Relaxed surfaces of Tl2Nb2O7 (Fd-3m)

Miller indices refer to the conventional cell with roughly a = 10.6 Å. A slab's termination, or an adsorbate's site, needn't be the most stable one. Unless it was free, the lattice is the bulk crystal's, which may come from another functional.

A (331) slab (20 Nb, 70 O and 20 Tl atoms), relaxed in r2SCAN with the first 40 atoms held:
110
Lattice="7.5147 0 0 3.7574 16.378 0 0 0 27.8877" pbc="T T F"
O 5.636 5.394 11.657
O 1.879 2.808 12.266
O 3.283 13.039 12.272
O 7.989 13.039 12.272
O 5.636 2.155 12.42
O 4.232 7.649 12.568
O 7.041 7.649 12.568
Tl 3.757 0.862 12.725
Tl 7.515 0.862 12.725
Nb 5.636 9.051 12.725
Tl 9.393 9.051 12.725
O 4.232 10.453 12.882
O 7.041 10.453 12.882
O 5.636 15.947 13.03
O 3.283 5.063 13.178
O 7.989 5.063 13.178
O 9.393 15.294 13.183
O 5.636 12.708 13.793
Nb 1.879 3.879 13.944
Tl 5.636 3.879 13.944
Nb 3.757 12.068 13.944
Nb 7.515 12.068 13.944
O 9.393 11.428 14.095
O 3.283 2.695 14.71
O 7.989 2.695 14.71
O 5.636 8.842 14.704
O 1.879 8.189 14.858
O 3.283 13.683 15.006
O 7.989 13.683 15.006
Tl 3.757 6.896 15.163
Tl 7.515 6.896 15.163
Tl 5.636 15.085 15.163
Nb 9.393 15.085 15.163
O 4.232 0.109 15.32
O 7.041 0.109 15.32
O 5.636 5.603 15.468
O 1.879 4.95 15.622
O 4.232 11.097 15.616
O 7.041 11.097 15.616
O 5.636 2.364 16.231
Tl 3.4 4.341 7.113
O 1.416 5.817 7.536
O 7.416 16.037 7.497
O 3.815 16.287 7.5
O 6.125 8.302 7.691
Tl 7.233 5.094 8.198
Tl 8.9 8.203 8.238
O 2.687 2.237 8.647
O 5.537 4.088 8.603
Nb 3.578 0.382 9.039
O 4.092 9.845 8.989
Nb 7.414 0.225 9.166
O 5.518 0.869 9.25
Nb 5.298 8.415 9.238
O 4.137 6.971 9.746
O 5.561 16.114 9.748
O 7.813 2.041 9.923
O 6.956 7.009 9.871
O 9.327 12.793 9.999
Nb 1.992 2.995 10.313
Tl 5.565 2.965 10.379
O 3.239 4.479 10.401
O 8.14 4.53 10.403
Tl 3.56 11.432 10.355
O 5.619 12.429 10.4
O 10.755 15.163 10.491
Tl 7.487 11.364 10.603
O 7.934 15.301 10.591
O 3.542 1.782 10.799
O 5.997 9.399 10.799
O 9.239 10.12 10.906
Nb 9.298 14.213 11.34
Tl 5.58 14.402 11.311
Nb 3.659 6.084 11.406
Nb 7.443 6.073 11.426
O 1.893 6.778 11.473
Nb 5.473 9.881 16.345
Nb 3.632 1.717 16.377
Nb 7.449 1.817 16.362
O 1.88 1.02 16.452
Tl 9.429 10.078 16.688
O 5.805 14.273 17.127
O 7.11 8.611 17.155
O 4.337 8.733 17.208
O 9.335 14.766 17.188
Tl 7.274 12.839 17.431
O 3.2 3.283 17.479
O 8.044 3.281 17.466
Nb 1.906 4.71 17.458
O 3.213 5.973 17.999
O 7.199 0.746 18.102
O 4.078 0.792 18.149
O 5.721 11.023 18.056
O 8.019 5.916 18.166
Tl 5.62 4.491 18.295
O 8.739 11.958 18.492
Tl 3.415 13.023 18.486
Nb 9.393 16.148 18.479
Nb 7.456 7.718 18.706
O 9.327 8.14 18.99
O 5.675 7.145 19.14
Tl 5.629 16.044 19.078
Nb 3.661 7.479 19.324
Nb 5.629 10.317 19.835
O 9.488 15.366 20.029
O 7.157 9.196 20.069
O 4.038 9.347 20.073
Tl 9.186 10.641 20.698
O 3.4 6.584 20.756
O 5.691 11.675 20.907

A (111) slab (16 Nb, 56 O and 16 Tl atoms), relaxed in r2SCAN with the first 32 atoms held:
88
Lattice="7.5147 0 0 0 13.0159 0 0 0 27.0515" pbc="T T F"
Nb 0 0 11.612
Nb 3.757 0 11.612
Nb 1.879 3.254 11.612
Tl 5.636 3.254 11.612
Nb 0 6.508 11.612
Nb 3.757 6.508 11.612
Tl 1.879 9.762 11.612
Nb 5.636 9.762 11.612
O 0.474 1.896 11.992
O 3.283 1.896 11.992
O 5.636 5.971 11.992
O 4.232 8.403 11.992
O 7.041 8.403 11.992
O 1.879 12.479 11.992
O 1.879 3.802 13.526
O 0.474 6.234 13.526
O 3.283 6.234 13.526
O 5.636 10.309 13.526
O 4.232 12.742 13.526
O 7.041 12.742 13.526
O 5.636 3.254 13.913
O 1.879 9.762 13.913
Tl 0 2.169 14.68
Tl 3.757 2.169 14.68
Nb 1.879 5.423 14.68
Tl 5.636 5.423 14.68
Tl 0 8.677 14.68
Tl 3.757 8.677 14.68
Tl 1.879 11.931 14.68
Nb 5.636 11.931 14.68
O 1.879 1.085 15.447
O 5.636 7.593 15.447
O 1.872 1.089 7.162
O 5.856 6.107 7.481
O 4.342 8.533 7.559
Tl 3.594 4.216 7.805
O 1.465 5.248 7.832
Tl 1.61 7.601 7.754
O 5.196 11.659 7.835
Tl 5.45 0.959 7.967
Tl 7.364 10.763 8.092
Nb 5.357 7.428 8.618
Tl 7.315 4.58 8.705
Tl 3.808 10.519 8.695
Nb 1.821 1.061 8.899
O 5.775 3.442 9.502
O 2.068 9.768 9.531
O 0.301 0.17 9.595
O 3.359 0.223 9.619
O 1.833 2.799 9.613
O 4.039 6.609 9.657
O 5.711 9.238 9.744
O 7.044 6.841 9.759
O 0.465 4.587 11.233
O 4.208 11.127 11.235
O 5.629 0.567 11.286
O 3.3 4.564 11.324
O 1.891 7.068 11.344
O 7.081 11.128 11.325
O 3.439 4.439 15.641
O 0.499 4.477 15.6
O 5.424 0.675 15.701
O 1.953 7.024 15.696
O 4.032 11.182 15.653
O 6.911 11.281 15.848
O 3.234 9.015 16.884
O 7.055 2.295 16.96
O 5.697 4.817 17.011
O 0.365 8.982 17.363
Nb 3.732 4.354 17.542
Nb 3.703 10.921 17.52
Nb 5.671 1.083 17.578
O 1.978 3.731 17.827
Nb 0.001 4.368 17.763
Nb 1.824 7.71 17.798
O 1.831 11.294 17.799
O 4.158 12.765 17.825
O 4.504 2.533 18.093
O 3.393 6.063 18.059
O 0.583 6.189 18.079
O 5.363 10.355 18.209
Nb 7.398 10.802 18.2
O 6.828 12.825 18.34
Tl 1.832 1.135 18.628
Tl 5.54 7.625 18.659
O 7.027 3.743 19.303
O 2.359 8.312 19.325
O 0.095 10.436 19.841

A (210) slab (20 Nb, 70 O and 20 Tl atoms), relaxed in r2SCAN with the first 38 atoms held:
110
Lattice="10.6274 0 0 -5.3137 11.8818 0 0 0 27.85" pbc="T T F"
O -3.985 11.876 11.843
O -1.328 6.535 12.143
O 1.999 6.535 12.143
O 5.972 6.535 12.143
O 6.642 1.194 12.443
O 3.985 0.294 12.743
Tl 0 4.753 12.737
Nb 5.314 4.753 12.737
O -3.985 9.211 12.731
Nb -2.657 10.694 12.737
Tl 2.657 10.694 12.737
O 3.985 8.312 13.031
O 1.328 2.97 13.331
O 4.656 2.97 13.331
O 8.628 2.97 13.331
O -1.328 9.511 13.631
Tl 0 1.188 13.925
Nb 5.314 1.188 13.925
O 3.985 5.647 13.919
Tl -2.657 7.129 13.925
Nb 2.657 7.129 13.925
O 1.328 8.611 13.931
O 6.642 4.747 14.219
O -3.315 11.288 14.519
O 0.658 11.288 14.519
O 3.985 11.288 14.519
O 1.328 5.947 14.819
O 6.642 2.082 15.107
Tl 2.657 3.565 15.113
Nb 7.971 3.565 15.113
O -1.328 5.047 15.119
Nb 0 9.505 15.113
Tl 5.314 9.505 15.113
O 3.985 1.182 15.407
O -0.658 7.723 15.707
O 3.315 7.723 15.707
O 6.642 7.723 15.707
O 9.299 2.382 16.007
O 4.576 8.488 7.575
O -1.927 9.177 8.174
Tl 5.214 6.719 8.338
O 6.341 5.039 8.687
O 3.434 5.354 8.737
Tl 5.788 0.035 8.782
Tl 3.141 9.315 8.758
O 3.877 11.605 8.783
O -3.948 11.236 9.005
O 0.407 1.926 9.2
O 0.849 5.556 9.363
Nb -3.018 9.665 9.427
Tl 5.271 3.475 9.505
O 1.493 9.921 9.64
Nb 0.282 3.702 9.662
O 7.202 2.087 9.774
Tl -2.215 6.195 9.843
O 6.56 8.118 9.94
Nb 10.425 0.034 9.995
O 4.119 1.868 10.015
Nb 2.634 5.736 10.356
O 3.839 7.39 10.386
O -1.205 3.745 10.703
O 1.706 3.801 10.841
O 4.839 10.042 10.786
O -1.977 10.083 10.952
O 9.37 1.035 11.342
O 4.004 4.723 11.272
Tl 0.223 8.558 11.395
Nb 7.849 2.285 11.473
O 6.626 3.89 11.607
Nb 5.25 8.29 11.591
Tl 2.787 1.975 11.694
O 1.444 1.579 16.216
Tl 5.19 5.997 16.162
O -1.35 10.402 16.23
Nb -2.708 11.769 16.326
Tl 8.228 0.1 16.351
Nb 0.019 5.991 16.418
O 4.249 3.935 16.545
O 1.302 9.546 16.628
O 0.746 4.149 16.679
O 7.13 4.025 16.968
Tl 5.32 2.137 17.145
O -3.92 10.818 17.317
O 1.36 6.865 17.425
O 3.961 9.957 17.391
Nb 0.127 2.483 17.465
Nb 2.568 8.429 17.509
O 6.786 0.723 17.753
O 10.05 0.684 17.902
O -1.226 5.903 17.872
O 3.543 0.702 18.032
Tl -2.218 8.517 17.955
O 4.108 7 18.102
O -1.158 3.386 18.588
Nb 7.952 4.641 18.559
O 6.88 6.309 18.942
Nb 5.019 10.855 18.927
O 1.385 2.523 18.969
O 2.245 8.658 19.285
Nb 5.313 7.233 19.506
O 5.661 9.073 19.528
Nb 2.456 1.081 19.569
Tl 1.132 10.962 19.713
O 7.309 3.82 19.993
O 3.637 11.209 19.986
O -4.153 11.652 19.993
Tl 2.011 6.302 20.284
Tl 8.927 2.02 20.743
O 3.462 1.51 20.903
O 4.466 6.64 20.935

A (110) slab (12 Nb, 42 O and 12 Tl atoms), relaxed in r2SCAN with the first 30 atoms held:
66
Lattice="7.5147 0 0 0 10.6274 0 0 0 26.0521" pbc="T T F"
O 0.474 3.985 11.147
O 3.283 3.985 11.147
O 4.232 6.642 11.147
O 7.041 6.642 11.147
Nb 1.879 2.657 11.622
Tl 5.636 2.657 11.622
Tl 1.879 7.971 11.622
Nb 5.636 7.971 11.622
O 0.474 1.328 12.096
O 3.283 1.328 12.096
O 4.232 9.299 12.096
O 7.041 9.299 12.096
Nb 0 0 13.5
Nb 3.757 0 13.5
O 5.636 0.658 13.5
O 1.879 3.315 13.5
O 5.636 3.985 13.5
Tl 0 5.314 13.5
Tl 3.757 5.314 13.5
O 1.879 6.642 13.5
O 5.636 7.313 13.5
O 1.879 9.97 13.5
O 0.474 1.328 14.905
O 3.283 1.328 14.905
O 4.232 9.299 14.905
O 7.041 9.299 14.905
Nb 1.879 2.657 15.379
Tl 5.636 2.657 15.379
Tl 1.879 7.971 15.379
Nb 5.636 7.971 15.379
O 1.899 1.842 6.787
O 5.657 8.786 6.787
Tl 5.628 2.664 7.563
Tl 1.87 7.964 7.563
Nb 1.883 2.954 8.117
Nb 5.641 7.674 8.117
O 0.304 3.985 8.26
O 3.456 3.993 8.272
O 4.061 6.642 8.26
O 7.213 6.635 8.272
Tl 0.001 0 9.371
Tl 3.758 0 9.371
O 1.879 1.971 9.733
O 5.629 4.756 9.748
O 1.872 5.871 9.748
O 5.636 8.656 9.733
Nb 3.687 5.342 9.782
Nb 7.445 5.285 9.782
O 5.646 1.66 9.877
O 1.888 8.967 9.877
O 3.292 3.648 16.148
O 0.446 3.652 16.122
O 4.203 6.975 16.122
O 7.049 6.979 16.148
O 5.629 4.733 16.686
O 1.871 5.894 16.686
O 5.634 1.329 16.93
O 1.876 9.299 16.93
Tl 7.512 0.001 17.007
Tl 3.755 10.626 17.007
O 1.875 1.37 17.107
Nb 3.754 5.319 17.139
Nb 7.512 5.308 17.139
O 5.632 9.258 17.107
O 0.005 5.283 18.837
O 3.762 5.344 18.837
